Relaxed surfaces of Ti3Si2AlRu6 (Immm)

Miller indices refer to the conventional cell with roughly a = 4.2 Å, b = 12.7 Å, c = 6.0 Å. A slab's termination, or an adsorbate's site, needn't be the most stable one. Unless it was free, the lattice is the bulk crystal's, which may come from another functional.

A (100) slab (5 Al, 30 Ru, 10 Si and 15 Ti atoms), relaxed in r2SCAN:
60
Lattice="5.9589 0 0 0 12.7118 0 0 0 23.2258" pbc="T T F"
Al 2.979 0 7.211
Ti 0 0 7.341
Ti 2.979 4.291 7.302
Ti 2.979 8.421 7.302
Si 0 4.174 7.405
Si 0 8.538 7.405
Ru 1.499 2.155 7.458
Ru 4.46 2.155 7.458
Ru 1.383 6.356 7.475
Ru 4.575 6.356 7.475
Ru 1.499 10.557 7.458
Ru 4.46 10.557 7.458
Ti 2.979 6.356 9.45
Ru 1.539 0 9.483
Ru 4.42 0 9.483
Ti 0 2.135 9.458
Si 2.979 2.158 9.478
Ru 1.489 4.232 9.498
Ru 4.47 4.232 9.498
Ru 1.489 8.479 9.498
Ru 4.47 8.479 9.498
Ti 0 10.577 9.458
Si 2.979 10.554 9.478
Al 0 6.356 9.558
Ti 0 0 11.613
Al 2.979 0 11.613
Ru 1.506 2.12 11.613
Ru 4.453 2.12 11.613
Si 0 4.204 11.613
Ti 2.979 4.218 11.613
Ru 1.465 6.356 11.613
Ru 4.494 6.356 11.613
Si 0 8.507 11.613
Ti 2.979 8.493 11.613
Ru 1.506 10.592 11.613
Ru 4.453 10.592 11.613
Ru 1.539 0 13.743
Ru 4.42 0 13.743
Si 2.979 2.158 13.748
Ru 1.489 4.232 13.727
Ru 4.47 4.232 13.727
Al 0 6.356 13.667
Ru 1.489 8.479 13.727
Ru 4.47 8.479 13.727
Si 2.979 10.554 13.748
Ti 0 2.135 13.768
Ti 2.979 6.356 13.776
Ti 0 10.577 13.768
Ru 1.499 2.155 15.768
Ru 4.46 2.155 15.768
Si 0 4.174 15.821
Ru 1.383 6.356 15.75
Ru 4.575 6.356 15.75
Si 0 8.538 15.821
Ru 1.499 10.557 15.768
Ru 4.46 10.557 15.768
Ti 0 0 15.885
Ti 2.979 4.291 15.924
Ti 2.979 8.421 15.924
Al 2.979 0 16.015

A (010) slab (2 Al, 12 Ru, 4 Si and 6 Ti atoms), relaxed in r2SCAN with the first 8 atoms held:
24
Lattice="4.2629 0 0 0 5.9589 0 0 0 25.2899" pbc="T T F"
Al 2.131 0 11.584
Ru 0 1.448 11.584
Ti 2.131 2.979 11.584
Ru 0 4.51 11.584
Si 0 0 13.731
Ru 2.131 1.474 13.706
Ti 0 2.979 13.727
Ru 2.131 4.485 13.706
Ti 2.131 0 7.333
Ru 0 1.547 7.448
Si 2.131 2.979 7.415
Ru 0 4.411 7.448
Si 0 0 9.425
Ti 0 2.979 9.448
Ru 2.131 1.447 9.451
Ru 2.131 4.512 9.451
Si 2.131 2.979 15.748
Ti 2.131 0 15.849
Ru 0 1.495 15.8
Ru 0 4.464 15.8
Ru 2.131 1.559 17.79
Ru 2.131 4.4 17.79
Ti 0 0 17.995
Al 0 2.979 18.043

A (132) slab (5 Al, 30 Ru, 10 Si and 15 Ti atoms), relaxed in r2SCAN:
60
Lattice="7.3361 0 0 -0.057 10.4017 0 0 0 23.222" pbc="T T F"
Ti 2.312 8.735 7.335
Ru 2.394 0.987 7.443
Al 4.881 1.781 7.391
Ti -0.016 5.18 7.366
Ti 4.806 6.96 7.353
Ru 4.896 9.591 7.408
Si 0.054 0.002 7.464
Ru -0.008 2.614 7.473
Si 2.379 3.547 7.474
Ru 4.845 4.375 7.469
Ru 2.416 6.087 7.491
Ru 7.255 7.853 7.46
Ti 3.681 0.08 9.443
Ru 6.13 0.941 9.537
Ti 1.199 1.792 9.48
Ru 3.697 2.694 9.519
Si 6.127 3.522 9.486
Ru 1.19 4.399 9.499
Al 3.65 5.268 9.517
Ru 6.085 6.107 9.468
Si 1.168 6.987 9.467
Ru 3.613 7.859 9.474
Ti 6.091 8.73 9.476
Ru 1.189 9.584 9.518
Si 7.325 0.075 11.62
Ti 4.921 1.803 11.639
Ru 7.317 2.669 11.632
Ti 2.439 3.548 11.611
Ru 4.897 4.426 11.59
Ti 7.293 5.292 11.583
Ru 2.439 6.185 11.554
Si 4.889 7.021 11.602
Ru -0.028 7.896 11.584
Al 2.41 8.748 11.611
Ru 4.848 9.601 11.638
Ru 2.438 0.911 11.668
Al 1.228 1.827 13.705
Ru 3.688 2.696 13.722
Si 6.087 3.573 13.736
Ru 1.18 4.401 13.703
Ti 3.679 5.303 13.742
Ru 6.083 6.155 13.685
Ru 3.632 7.913 13.704
Ti 6.066 8.767 13.746
Ru 1.208 9.638 13.747
Si 3.709 0.108 13.755
Ru 6.129 0.989 13.754
Ti 1.196 7.015 13.779
Ru 2.461 1.009 15.731
Si 2.498 3.548 15.748
Ru 4.886 4.481 15.749
Ru 0.032 2.721 15.753
Al -0.004 5.314 15.831
Ru 2.483 6.108 15.779
Si 4.824 7.093 15.758
Ru 7.261 7.906 15.814
Ru 4.901 9.644 15.762
Ti 0.071 0.135 15.869
Ti 4.894 1.915 15.856
Ti 2.508 8.762 15.887

A (011) slab (4 Al, 24 Ru, 8 Si and 12 Ti atoms), relaxed in r2SCAN:
48
Lattice="4.2629 0 0 0 14.0392 0 0 0 25.491" pbc="T T F"
Al 2.131 5.802 7.474
Ru 2.131 8.375 7.925
Ru 0 1.443 7.95
Si 0 3.815 8.428
Si 2.131 10.791 8.479
Ru 0 6.268 8.645
Ru 2.131 13.267 8.765
Ti 2.131 1.951 9.019
Ti 0 8.978 9.043
Ru 2.131 4.425 9.603
Ru 0 11.436 9.589
Ti 0 0.016 9.958
Ti 2.131 7.078 10.031
Ru 0 2.578 10.563
Ru 2.131 9.582 10.583
Ti 0 5.099 10.981
Ti 2.131 12.147 10.959
Ru 2.131 0.675 11.405
Ru 0 7.692 11.419
Si 2.131 3.192 11.842
Si 0 10.232 11.832
Ru 2.131 5.737 12.296
Ru 0 12.753 12.299
Al 0 1.266 12.721
Al 2.131 8.283 12.77
Ru 0 3.812 13.195
Ru 2.131 10.835 13.192
Si 0 6.357 13.649
Si 2.131 13.356 13.659
Ru 2.131 1.857 14.072
Ru 0 8.874 14.087
Ti 2.131 4.449 14.51
Ti 0 11.441 14.532
Ru 2.131 6.971 14.928
Ru 0 14.006 14.908
Ti 0 2.471 15.46
Ti 2.131 9.533 15.533
Ru 0 5.123 15.888
Ru 2.131 12.152 15.902
Ti 2.131 0.571 16.448
Ti 0 7.598 16.472
Ru 0 10.321 16.726
Ru 2.131 3.281 16.846
Si 0 12.797 17.012
Si 2.131 5.734 17.063
Ru 2.131 8.106 17.541
Ru 0 1.174 17.566
Al 0 3.747 18.017
